Relaxed surfaces of Zr6In4C3H2 (R3m)

Miller indices refer to the conventional cell with roughly a = 3.4 Å, c = 76.4 Å. A slab's termination, or an adsorbate's site, needn't be the most stable one. Unless it was free, the lattice is the bulk crystal's, which may come from another functional.

A (0001) slab (3 C, 2 H, 4 In and 6 Zr atoms), relaxed in r2SCAN with the first 10 atoms held:
15
Lattice="3.3737 0 0 -1.6868 2.9217 0 0 0 37.6648" pbc="T T F"
Zr 0 0 12.399
In 0 1.948 14.903
Zr 0 0 17.405
C 1.687 0.974 18.62
Zr 0 1.948 19.915
H 0 0 20.763
H 0 1.948 22.015
Zr 0 0 22.857
C 1.687 0.974 24.148
Zr 0 1.948 25.37
In 0 0 7.433
Zr 0 1.948 9.916
C 1.687 0.974 11.174
In 0 0 27.854
In 0 1.948 30.48

A (01-12) slab (12 C, 8 H, 16 In and 24 Zr atoms), relaxed in r2SCAN with the first 31 atoms held:
60
Lattice="3.3737 0 0 0 25.5715 0 0 0 29.5543" pbc="T T F"
In 0 20.243 11.78
C 1.687 11.345 12.077
Zr 0 25.127 12.153
Zr 0 4.547 12.534
H 0 7.896 12.79
Zr 0 9.983 12.949
Zr 1.687 22.592 12.936
In 1.687 1.979 13.315
In 0 14.919 13.326
Zr 1.687 6.976 13.696
H 1.687 9.069 13.856
C 0 23.745 14.001
Zr 1.687 12.415 14.112
In 1.687 17.196 14.477
C 0 5.61 14.569
In 1.687 20.02 14.693
C 0 11.122 14.99
Zr 1.687 24.904 15.066
Zr 1.687 4.324 15.447
H 1.687 7.673 15.703
Zr 0 22.37 15.849
Zr 1.687 9.761 15.863
In 0 1.756 16.228
In 1.687 14.696 16.24
Zr 0 6.753 16.61
H 0 8.847 16.77
C 1.687 23.523 16.914
Zr 0 12.192 17.025
In 0 16.973 17.39
C 1.687 5.388 17.482
In 0 19.797 17.606
In 0 15.224 7.446
In 1.687 17.672 8.176
Zr 1.687 12.762 8.45
In 1.687 20.502 8.937
C 0 11.472 9.146
H 1.687 8.002 9.761
Zr 1.687 10.196 10.112
Zr 0 22.806 10.157
In 1.687 15.171 10.296
Zr 0 7.194 10.913
H 0 9.239 10.923
C 1.687 23.994 11.046
Zr 0 12.659 11.217
In 0 17.436 11.382
C 1.687 5.814 11.638
C 1.687 10.929 17.927
Zr 0 24.713 17.95
Zr 0 4.09 18.338
H 0 7.499 18.644
Zr 0 9.549 18.649
Zr 1.687 22.198 18.754
In 1.687 1.549 19.137
Zr 1.687 6.535 19.445
H 1.687 8.736 19.796
C 0 23.327 19.865
C 0 5.234 20.407
Zr 1.687 24.493 20.771
Zr 1.687 3.959 21.14
In 0 1.382 21.839

A (01-15) slab (12 C, 8 H, 16 In and 24 Zr atoms), relaxed in r2SCAN with the first 32 atoms held:
60
Lattice="3.3737 0 0 1.6868 25.958 0 0 0 29.3285" pbc="T T F"
In 1.687 1.182 11.776
In 3.374 16.721 11.769
H 3.374 7.121 11.918
C 1.687 23.282 12.03
Zr 3.374 9.177 12.311
In 3.374 19.503 12.3
Zr 1.687 6.105 12.716
H 1.687 8.167 13.11
In 3.374 14.039 13.24
Zr 3.374 24.314 13.219
C 3.374 4.65 13.429
Zr 1.687 11.463 13.739
Zr 1.687 21.708 13.713
Zr 1.687 3.273 14.158
C 3.374 10.08 14.467
In 3.374 0.634 14.646
In 1.687 16.172 14.639
H 1.687 6.573 14.788
C 3.374 22.734 14.9
Zr 1.687 8.629 15.181
In 1.687 18.955 15.17
Zr 3.374 5.556 15.586
H 3.374 7.619 15.98
In 1.687 13.491 16.109
Zr 1.687 23.766 16.089
C 1.687 4.102 16.299
Zr 3.374 10.915 16.609
Zr 3.374 21.16 16.583
Zr 3.374 2.725 17.028
C 1.687 9.532 17.336
In 1.687 0.086 17.515
In 3.374 15.624 17.508
In 3.374 15.026 7.438
Zr 1.687 12.469 8.173
In 1.687 17.355 8.464
C 3.374 11.103 8.706
H 1.687 7.585 8.918
Zr 1.687 9.722 9.516
In 1.687 20.072 9.535
Zr 3.374 6.658 9.972
H 3.374 8.681 10.213
In 1.687 14.664 10.275
C 1.687 5.207 10.54
Zr 3.374 12.034 10.901
Zr 3.374 22.241 10.974
Zr 3.374 3.856 11.287
C 1.687 10.615 11.608
H 3.374 6.063 17.692
C 1.687 22.184 17.754
Zr 3.374 8.094 17.923
In 3.374 18.418 18.147
Zr 1.687 5.019 18.387
Zr 3.374 23.273 18.925
H 1.687 7.169 18.981
C 3.374 3.619 19.208
Zr 1.687 20.686 19.475
Zr 1.687 2.264 19.772
In 1.687 25.655 20.355
C 3.374 21.685 20.711
Zr 1.687 22.809 21.558

A (10-11) slab (12 C, 8 H, 16 In and 24 Zr atoms), relaxed in r2SCAN with the first 32 atoms held:
60
Lattice="3.3737 0 0 -1.6868 25.5158 0 0 0 29.9949" pbc="T T F"
In 0 2.652 11.885
Zr 1.687 23.199 12.075
C 1.687 11.927 12.506
C 1.687 6.403 12.717
C 0 24.466 13.001
In 0 15.621 13.339
Zr 0 10.674 13.528
H 0 8.582 13.608
Zr 0 5.226 13.736
Zr 0 0.224 13.927
In 1.687 20.844 14.114
In 1.687 18.014 14.222
Zr 1.687 13.223 14.405
H 1.687 9.87 14.533
Zr 1.687 7.772 14.614
In 1.687 2.764 14.805
Zr 0 23.311 14.995
C 0 12.039 15.425
C 0 6.515 15.636
C 1.687 24.578 15.921
In 1.687 15.732 16.259
Zr 1.687 10.786 16.448
H 1.687 8.694 16.528
Zr 1.687 5.337 16.656
Zr 1.687 0.335 16.847
In 0 20.956 17.034
In 0 18.126 17.142
Zr 0 13.334 17.325
Zr 0 7.883 17.533
H 0 9.981 17.453
In 0 2.875 17.724
Zr 1.687 23.422 17.914
In 0 15.244 7.445
In 1.687 17.758 7.902
In 1.687 20.659 8.321
Zr 1.687 12.914 8.736
Zr 0 23.093 9.282
C 0 11.714 9.578
C 1.687 24.36 10.044
In 1.687 15.522 10.291
H 1.687 8.345 10.582
Zr 1.687 10.562 10.686
Zr 1.687 0.097 11.024
In 0 17.892 11.112
In 0 20.726 11.145
Zr 0 13.134 11.497
H 0 9.702 11.603
Zr 0 7.668 11.821
C 1.687 12.18 18.364
C 1.687 6.649 18.531
C 0 24.677 18.892
Zr 0 10.894 19.241
H 0 8.859 19.467
Zr 0 0.437 19.647
Zr 0 5.428 19.553
Zr 1.687 7.996 20.369
H 1.687 10.222 20.476
In 1.687 2.889 20.635
C 0 6.827 21.502
Zr 1.687 5.607 22.188

A (0 1 -1 11) slab (12 C, 8 H, 16 In and 24 Zr atoms), relaxed in r2SCAN with the first 27 atoms held:
60
Lattice="3.3737 0 0 1.6868 27.6563 0 0 0 26.0755" pbc="T T F"
Zr 3.374 1.396 11.03
H 1.687 24.051 11.041
In 1.687 4.02 11.076
In 1.687 9.56 11.291
C 3.374 27.549 11.454
Zr 3.374 22.892 11.61
C 3.374 13.313 11.811
Zr 1.687 25.981 11.852
C 1.687 21.32 12.007
In 1.687 17.139 12.363
Zr 3.374 19.823 12.434
H 3.374 24.828 12.424
In 3.374 5.817 12.887
Zr 3.374 11.424 13.13
Zr 1.687 14.076 13.188
Zr 1.687 0.264 13.723
H 3.374 22.919 13.735
In 3.374 2.888 13.77
In 3.374 8.428 13.984
C 1.687 26.417 14.148
Zr 1.687 21.76 14.304
C 1.687 12.181 14.505
Zr 3.374 24.849 14.546
C 3.374 20.189 14.7
In 3.374 16.008 15.056
Zr 1.687 18.691 15.127
H 1.687 23.696 15.117
In 3.374 7.921 7.275
Zr 3.374 13.515 7.95
In 3.374 5.088 8.156
H 3.374 25.119 8.196
Zr 1.687 2.404 8.466
In 3.374 10.54 8.565
C 3.374 0.957 8.689
C 1.687 14.363 9.041
Zr 1.687 23.996 9.04
Zr 3.374 27.093 9.214
C 3.374 22.457 9.294
H 1.687 25.927 9.692
In 3.374 18.253 9.768
Zr 1.687 20.984 9.753
In 1.687 6.946 10.076
Zr 1.687 12.491 10.442
Zr 3.374 15.173 10.451
In 1.687 4.499 15.882
Zr 1.687 10.325 15.892
Zr 3.374 13.021 15.86
Zr 1.687 26.749 16.412
In 1.687 7.313 16.517
H 1.687 21.807 16.469
In 1.687 1.723 16.614
Zr 3.374 20.645 16.934
C 3.374 25.272 16.866
Zr 1.687 23.738 17.121
C 3.374 11.152 17.289
C 1.687 19.107 17.444
Zr 3.374 17.664 17.717
In 1.687 15.04 17.777
H 3.374 22.615 17.963
Zr 1.687 12.025 18.358

A (01-18) slab (12 C, 8 H, 16 In and 24 Zr atoms), relaxed in r2SCAN with the first 24 atoms held:
60
Lattice="3.3737 0 0 0 26.661 0 0 0 28.4359" pbc="T T F"
H 0 1.17 12.204
C 1.687 4.691 12.261
Zr 1.687 18.977 12.553
Zr 0 3.172 12.815
Zr 0 16.333 12.764
Zr 1.687 0.074 12.887
In 0 10.73 13.088
C 0 25.211 13.44
H 1.687 2.082 13.501
In 0 13.439 13.916
Zr 1.687 23.765 14.016
C 1.687 17.225 14.055
In 0 21.088 14.217
In 0 7.906 14.262
Zr 1.687 5.29 14.481
H 1.687 0.316 14.998
C 0 3.837 15.056
Zr 0 18.123 15.348
Zr 1.687 2.318 15.61
Zr 1.687 15.479 15.558
Zr 0 25.881 15.681
In 1.687 9.876 15.882
C 1.687 24.358 16.234
H 0 1.228 16.295
In 0 12.383 7.622
In 0 9.492 8.279
In 0 15.19 8.418
Zr 1.687 6.878 9.013
H 1.687 1.949 9.268
C 0 5.466 9.409
Zr 1.687 4.013 10.085
Zr 1.687 17.168 10.084
Zr 0 0.917 10.219
In 1.687 11.514 10.226
C 1.687 26.073 10.627
H 0 2.902 10.677
In 1.687 14.274 11.081
C 0 18.041 11.237
Zr 0 24.655 11.228
In 1.687 8.786 11.345
In 1.687 21.958 11.524
Zr 0 6.155 11.699
In 1.687 12.578 16.745
C 0 16.37 16.833
Zr 0 22.905 16.776
In 1.687 7.135 17.118
In 1.687 20.225 17.052
Zr 0 4.424 17.262
H 0 26.155 17.832
C 1.687 3 17.87
Zr 1.687 17.316 18.121
Zr 0 1.491 18.28
Zr 0 14.684 18.369
Zr 1.687 25.034 18.402
C 0 23.551 19.055
H 1.687 0.452 19.227
Zr 1.687 22.146 19.478
C 1.687 15.533 19.711
In 0 19.526 19.82
Zr 0 16.554 20.681

A (10-14) slab (12 C, 8 H, 16 In and 24 Zr atoms), relaxed in r2SCAN with the first 32 atoms held:
60
Lattice="3.3737 0 0 0 25.7931 0 0 0 29.6812" pbc="T T F"
In 1.687 14.791 11.946
In 1.687 1.741 11.969
In 0 20.069 12.124
C 0 5.562 12.37
In 0 17.269 12.552
Zr 1.687 9.898 12.693
Zr 1.687 22.619 12.72
H 1.687 7.828 13.009
Zr 0 12.529 13.276
Zr 1.687 4.508 13.517
C 0 23.983 13.497
H 0 9.212 13.783
Zr 0 7.136 14.1
Zr 1.687 25.352 14.273
C 1.687 11.468 14.424
In 0 15.232 14.834
In 0 2.182 14.857
In 1.687 20.51 15.013
C 1.687 6.003 15.259
In 1.687 17.71 15.44
Zr 0 10.339 15.581
Zr 0 23.06 15.608
H 0 8.269 15.898
Zr 1.687 12.97 16.165
Zr 0 4.949 16.405
C 1.687 24.424 16.385
H 1.687 9.653 16.671
Zr 1.687 7.578 16.988
Zr 0 0.001 17.161
C 0 11.909 17.312
In 1.687 2.624 17.745
In 1.687 15.673 17.722
Zr 0 11.561 7.779
C 1.687 10.462 8.648
In 0 14.387 8.911
In 1.687 19.728 9.295
In 1.687 16.829 9.418
Zr 0 9.443 9.898
H 0 7.234 10.03
Zr 0 22.215 9.962
Zr 1.687 12.091 10.4
C 1.687 23.555 10.576
H 1.687 8.7 10.893
Zr 1.687 6.71 11.337
Zr 0 24.906 11.408
C 0 11.002 11.56
In 0 20.984 18.044
C 0 6.464 18.12
In 0 18.162 18.151
Zr 1.687 10.762 18.345
Zr 1.687 23.557 18.496
H 1.687 8.768 18.8
Zr 1.687 5.372 19.278
C 0 24.906 19.332
H 0 10.234 19.653
Zr 0 8.015 19.793
Zr 1.687 0.456 19.943
In 0 2.989 20.655
C 1.687 6.986 21.053
Zr 0 5.859 21.877

A (0 1 -1 11) slab (12 C, 8 H, 16 In and 24 Zr atoms), relaxed in r2SCAN with the first 24 atoms held:
60
Lattice="3.3737 0 0 1.6868 27.6563 0 0 0 25.8323" pbc="T T F"
In 3.374 12.955 11.048
C 3.374 3.288 11.211
Zr 1.687 26.287 11.367
Zr 1.687 1.72 11.609
C 1.687 16.708 11.568
C 3.374 24.716 11.764
In 3.374 20.535 12.12
H 3.374 0.566 12.181
Zr 1.687 23.218 12.191
In 1.687 9.212 12.644
Zr 1.687 14.819 12.887
Zr 3.374 17.471 12.945
Zr 3.374 3.66 13.48
In 1.687 6.284 13.526
H 1.687 26.315 13.492
In 1.687 11.823 13.741
C 1.687 2.156 13.905
Zr 3.374 25.155 14.061
Zr 3.374 0.588 14.303
C 3.374 15.577 14.262
C 1.687 23.584 14.457
In 1.687 19.403 14.813
Zr 3.374 22.086 14.884
H 3.374 27.091 14.874
Zr 1.687 16.863 7.704
H 3.374 0.885 7.952
In 1.687 8.56 8.126
In 1.687 13.868 8.206
Zr 3.374 5.873 8.27
C 1.687 4.417 8.486
In 3.374 11.143 8.784
C 3.374 17.732 8.779
Zr 3.374 27.408 8.788
Zr 3.374 2.877 8.976
C 1.687 25.865 9.046
H 1.687 1.692 9.439
In 1.687 21.65 9.523
Zr 3.374 24.39 9.505
Zr 3.374 15.883 10.214
Zr 1.687 18.557 10.194
Zr 1.687 4.801 10.823
In 3.374 7.54 10.76
H 3.374 27.448 10.771
In 3.374 7.997 15.368
Zr 3.374 13.732 15.641
Zr 1.687 16.419 15.616
Zr 1.687 2.491 16.164
H 3.374 25.205 16.227
In 3.374 10.724 16.34
In 3.374 5.121 16.359
C 3.374 1.018 16.624
Zr 1.687 24.042 16.69
Zr 3.374 27.137 16.878
C 1.687 14.541 17.045
C 3.374 22.504 17.201
In 3.374 18.434 17.535
Zr 1.687 21.06 17.472
H 1.687 26.016 17.719
In 1.687 7.297 18.106
Zr 3.374 15.417 18.115

A (10-17) slab (12 C, 8 H, 16 In and 24 Zr atoms), relaxed in r2SCAN with the first 33 atoms held:
60
Lattice="3.3737 0 0 -1.6868 26.3928 0 0 0 30.2293" pbc="T T F"
In 0 15.151 11.907
C 0 21.928 12.111
Zr 1.687 23.375 12.732
Zr 1.687 7.84 12.853
C 0 3.495 13.007
In 0 26.046 13.026
Zr 0 10.519 13.145
H 1.687 5.818 13.394
H 0 7.278 14.012
In 1.687 18.642 13.997
Zr 1.687 2.573 14.262
Zr 0 21.242 14.31
C 1.687 9.59 14.402
In 0 13.376 14.397
Zr 0 5.249 14.554
In 1.687 15.906 14.729
C 1.687 22.683 14.933
Zr 0 24.129 15.555
Zr 0 8.594 15.676
In 0 0.408 15.849
C 1.687 4.25 15.829
Zr 1.687 11.274 15.968
H 0 6.572 16.217
H 1.687 8.033 16.834
In 0 19.397 16.82
Zr 0 3.327 17.084
Zr 1.687 21.997 17.133
C 0 10.345 17.224
In 1.687 14.131 17.22
Zr 1.687 6.004 17.377
In 0 16.661 17.552
C 0 23.438 17.756
Zr 1.687 24.884 18.377
Zr 0 8.964 7.791
In 0 11.927 8.643
C 1.687 7.954 8.76
In 1.687 14.632 8.886
Zr 0 7.084 10.125
Zr 1.687 9.759 10.331
H 0 4.894 10.496
H 1.687 6.451 11.196
In 0 17.969 11.169
In 1.687 12.614 11.425
C 0 8.813 11.61
Zr 1.687 20.522 11.638
Zr 1.687 4.523 11.853
Zr 1.687 9.318 18.377
C 0 5.021 18.624
In 1.687 1.176 18.722
H 1.687 7.384 19.048
In 1.687 20.078 19.56
H 0 8.935 19.736
Zr 1.687 4.062 19.895
Zr 0 22.736 19.923
Zr 0 6.742 20.121
C 1.687 24.189 20.607
Zr 0 25.59 21.09
In 0 1.815 21.525
C 1.687 5.854 21.485
Zr 0 4.818 22.424
